Relaxed structures: Im-3m Nb(110) on Pa-3 CuS2(100)

9 cells of Nb(110) on 2 of CuS2(100), with [1-1-1] along [011]; the film is strained by +1.0% and −4.8% in the plane and +3.2% along its normal. The learned potential PET-MAD placed the film on the substrate, for up to three pairs of terminations. DFT then relaxed up to 6 Å on each side of the interface, with the rest of the substrate held and the rest of the film rigid, and the same atoms of each slab alone.

The interface (Cu16Nb45S32), relaxed in r2SCAN+rVV10:
93
Lattice="5.7607 5.7607 0 -5.7607 5.7607 0 0 0 35.84" pbc="T T F"
S -0.616 0.732 7.111
S -2.267 3.613 7.113
S 3.494 3.613 7.113
S -0.616 6.493 7.111
Cu -0.111 2.946 7.905
Cu -2.778 5.828 7.906
Cu 2.983 5.828 7.906
Cu -0.111 8.707 7.905
S 2.281 2.369 8.178
S -5.165 5.249 8.179
S 0.596 5.249 8.179
S 2.281 8.13 8.178
S -0.605 2.273 10.086
S -2.277 5.155 10.087
S 3.484 5.155 10.087
S -0.605 8.034 10.086
Cu 2.852 2.876 10.588
Cu -5.736 5.757 10.587
Cu 0.025 5.757 10.587
Cu 2.853 8.636 10.588
S 0.588 3.47 11.21
S -3.468 6.351 11.211
S 2.293 6.351 11.211
S 0.588 9.23 11.21
S -0.568 0.583 13.053
S -2.182 3.516 13.169
S -0.571 6.401 13.234
Cu 0.051 2.877 13.408
Cu -2.862 5.748 13.422
Cu 2.892 5.806 13.431
Cu 0.188 8.621 13.442
S -2.164 9.306 13.479
S 0.737 5.078 14.123
S -3.566 7.904 14.119
S -5.115 5.122 14.196
S 2.369 7.973 14.237
Cu -0.968 9.845 15.471
Cu -2.877 7.715 16.2
Cu 0.705 5.208 16.318
Cu 3.149 7.887 16.273
S 3.027 4.072 16.926
S -1.17 6.568 17.076
S 0.068 9.614 17.511
S 4.526 6.659 17.626
S 1.471 6.952 17.551
S 0.451 3.504 17.783
S -2.45 3.799 17.818
S -3.974 6.458 17.753
Nb 2.35 2.854 19.238
Nb 4.23 4.758 19.166
Nb -0.172 7.866 19.176
Nb -2.132 6.058 19.326
Nb -4.205 4.316 19.363
Nb 1.139 5.369 19.401
Nb 2.954 7.451 19.377
Nb 0.273 1.108 19.512
Nb -0.92 3.611 19.687
Nb -1.82 8.369 21.693
Nb -1.226 1.309 21.839
Nb 2.677 5.13 21.758
Nb -0.541 5.866 21.808
Nb -3.77 6.47 21.811
Nb 1.347 7.711 21.76
Nb 0.059 10.268 21.763
Nb 0.769 3.255 21.867
Nb -2.531 3.927 21.867
Nb 0.391 1.018 24.191
Nb 2.311 2.938 24.191
Nb -0.889 3.578 24.191
Nb -4.089 4.218 24.191
Nb 4.232 4.858 24.191
Nb 1.031 5.498 24.191
Nb -2.169 6.139 24.191
Nb 2.951 7.419 24.191
Nb -0.249 8.059 24.191
Nb -1.209 1.339 26.597
Nb 0.711 3.26 26.597
Nb -2.489 3.9 26.597
Nb 2.631 5.18 26.597
Nb -0.569 5.82 26.597
Nb -3.769 6.46 26.597
Nb 1.351 7.74 26.597
Nb -1.849 8.38 26.597
Nb 0.071 10.3 26.597
Nb 0.388 1.017 28.884
Nb 2.308 2.937 28.884
Nb -0.892 3.577 28.884
Nb -4.093 4.217 28.884
Nb 4.228 4.858 28.884
Nb 1.028 5.498 28.884
Nb -2.172 6.138 28.884
Nb 2.948 7.418 28.884
Nb -0.252 8.058 28.884

The strained slab of Im-3m Nb(110) alone (Nb45), relaxed in r2SCAN+rVV10:
45
Lattice="5.7607 5.7607 0 -5.7607 5.7607 0 0 0 22.4" pbc="T T F"
Nb 0.485 0.924 6.517
Nb 2.405 2.844 6.517
Nb -0.795 3.484 6.517
Nb -3.995 4.124 6.517
Nb 4.326 4.764 6.517
Nb 1.125 5.404 6.517
Nb -2.075 6.044 6.517
Nb 3.046 7.324 6.517
Nb -0.155 7.964 6.517
Nb -1.114 1.243 8.813
Nb 0.806 3.163 8.813
Nb -2.394 3.803 8.813
Nb 2.726 5.083 8.813
Nb -0.474 5.724 8.813
Nb -3.674 6.364 8.813
Nb 1.446 7.644 8.813
Nb -1.754 8.284 8.813
Nb 0.166 10.204 8.813
Nb 0.487 0.923 11.196
Nb 2.408 2.843 11.196
Nb -0.793 3.483 11.196
Nb -3.993 4.123 11.196
Nb 4.328 4.763 11.196
Nb 1.127 5.403 11.196
Nb -2.073 6.043 11.196
Nb 3.048 7.324 11.196
Nb -0.153 7.964 11.196
Nb -1.113 1.244 13.603
Nb 0.807 3.164 13.603
Nb -2.393 3.805 13.603
Nb 2.727 5.085 13.603
Nb -0.473 5.725 13.603
Nb -3.673 6.365 13.603
Nb 1.447 7.645 13.603
Nb -1.753 8.285 13.603
Nb 0.167 10.205 13.603
Nb 0.484 0.922 15.89
Nb 2.404 2.842 15.89
Nb -0.796 3.482 15.89
Nb -3.996 4.122 15.89
Nb 4.325 4.762 15.89
Nb 1.124 5.403 15.89
Nb -2.076 6.043 15.89
Nb 3.044 7.323 15.89
Nb -0.156 7.963 15.89
